Relaxed structures from a DFT study of Al substituting for Cu at the coincidence interface of Al-terminated θ-CuAl2(001) with Ti(0001)

They can include metastable forms and reference structures, such as a clean host or a free molecule. Learned potentials proposed many of the starting structures, and made any amorphous part.

A slab (Al61Cu29Ti60, net moment 14.6 μB), relaxed in r2SCAN with the first 33 atoms held:
150
Lattice="6.0007 6.0007 0 -12.0015 6.0007 0 0 0 32.61" pbc="T T F"
Ti -7.492 8.605 13.248
Ti 0.922 6.165 13.272
Ti -0.301 1.353 13.446
Ti -3.84 4.972 13.382
Ti 3.599 5.186 13.503
Ti -0.138 8.637 13.491
Ti -2.746 9.723 13.536
Ti -0.957 4.064 13.693
Ti -9.323 6.45 13.74
Ti -4.796 7.582 13.754
Ti 1.766 3.114 14.02
Ti -6.548 5.341 14.112
Ti -2.065 6.854 14.126
Ti -3.009 1.9 14.181
Ti -5.499 10.45 14.173
Cu -2.578 4.207 15.581
Cu 0.561 7.338 15.555
Cu -8.02 9.751 15.587
Al -4.906 3.702 15.719
Cu -11.01 6.674 15.705
Al -6.831 7.6 15.739
Al 1.985 5.353 15.826
Al -0.518 2.738 15.978
Al -9.131 5.097 15.972
Al 4.624 6.164 15.962
Al -4.099 6.186 16.127
Cu -3.94 8.69 16.074
Al -1.425 8.85 16.081
Al -0.828 5.589 16.41
Cu -6.556 5.29 16.787
Al -9.556 8.259 16.788
Al -5.887 10.033 16.922
Al -3.26 1.994 16.977
Ti 1.291 1.771 6.704
Ti -4.208 3.483 6.73
Ti -7.112 4.215 6.684
Ti 0.59 4.651 6.699
Ti -2.311 5.393 6.724
Ti 5.414 5.866 6.712
Ti 2.498 6.617 6.669
Ti -7.818 7.069 6.73
Ti -3.01 8.264 6.73
Ti -5.901 8.999 6.726
Ti -1.366 2.51 6.964
Ti 3.437 3.706 6.994
Ti -9.768 4.911 6.951
Ti -4.953 6.117 6.998
Ti -0.178 7.309 7.016
Ti -3.258 2.2 8.942
Ti -5.849 3.237 8.899
Ti 1.543 3.354 8.919
Ti -1.047 4.398 8.918
Ti 3.776 5.623 8.873
Ti -6.839 5.792 8.944
Ti -9.448 6.779 8.926
Ti -4.646 8.003 8.944
Ti -2.087 6.98 8.958
Ti -5.63 10.603 8.954
Ti -0.151 1.294 9.225
Ti 1.098 6.034 9.157
Ti -7.313 8.465 9.223
Ti -2.552 9.692 9.179
Ti -3.731 4.871 9.274
Ti -0.311 7.462 11.023
Ti 3.272 3.889 11.082
Ti -1.537 2.679 11.28
Ti -9.907 5.044 11.296
Ti -5.113 6.292 11.256
Ti -6.769 4.154 11.421
Ti 0.648 4.224 11.444
Ti -1.872 5.356 11.45
Ti 2.878 6.58 11.355
Ti -5.496 8.97 11.447
Ti 1.698 1.71 11.463
Ti -4.216 3.047 11.5
Ti 5.43 5.459 11.488
Ti -7.761 6.645 11.451
Ti -2.962 7.873 11.566
Cu 3.389 4.504 17.813
Cu -5.534 7.419 17.814
Cu 0.26 1.414 17.881
Cu -2.717 4.453 17.912
Cu 0.334 7.38 17.927
Cu -2.437 10.125 17.977
Al -9.595 6.314 18.841
Al -7.687 8.323 18.922
Al 1.271 3.502 19.042
Al -1.665 2.418 19.136
Al -4.687 3.397 19.146
Al -3.648 6.42 19.1
Al -4.551 9.364 19.092
Al -6.569 5.359 19.221
Al -0.655 5.4 19.185
Al 2.378 6.425 19.172
Al -6.547 11.337 19.15
Al -1.667 8.231 19.257
Cu 0.376 1.4 20.233
Cu 3.37 4.383 20.212
Cu -5.659 7.434 20.249
Cu -8.636 4.404 20.307
Cu -2.668 4.403 20.31
Cu 0.378 7.394 20.39
Al -10.673 5.372 21.416
Al -7.727 6.479 21.443
Al 4.296 6.461 21.433
Al -9.612 8.38 21.393
Al -6.613 9.45 21.409
Al -0.59 3.481 21.462
Al -4.722 5.356 21.464
Al 1.304 5.366 21.529
Al -3.584 8.332 21.493
Al -3.619 2.366 21.551
Al -6.599 3.428 21.559
Al -1.66 6.448 21.566
Cu 0.357 1.4 22.612
Cu 3.364 4.408 22.627
Cu -5.668 7.424 22.639
Cu -8.666 4.417 22.675
Cu -2.66 4.419 22.697
Cu 0.354 7.409 22.902
Al -1.689 2.342 23.785
Al 1.321 3.425 23.786
Al -6.621 5.401 23.811
Al -9.601 6.477 23.805
Al -3.62 6.491 23.81
Al -7.718 8.359 23.795
Al -4.723 9.48 23.796
Al -6.593 11.347 23.77
Al -4.69 3.524 23.936
Al -0.615 5.303 23.937
Al 2.459 6.409 23.906
Al -1.757 8.411 23.941
Cu 0.362 1.386 25.044
Cu 3.377 4.366 25.093
Cu -8.696 4.458 25.126
Cu -5.685 7.445 25.072
Cu -2.656 4.414 25.151
Al 0.353 7.416 25.479
Al -3.253 2.281 26.111
Al -0.626 3.356 26.111
Al -6.612 3.806 26.14
Al 1.314 5.032 26.124
Al -4.674 5.488 26.135
Al 4.438 6.329 26.123
Al -7.737 6.53 26.079
Al -2.029 6.525 26.139
Al -9.607 8.318 26.085
Al -3.736 8.468 26.13
Al -6.575 9.487 26.054
Al -4.757 11.352 26.053
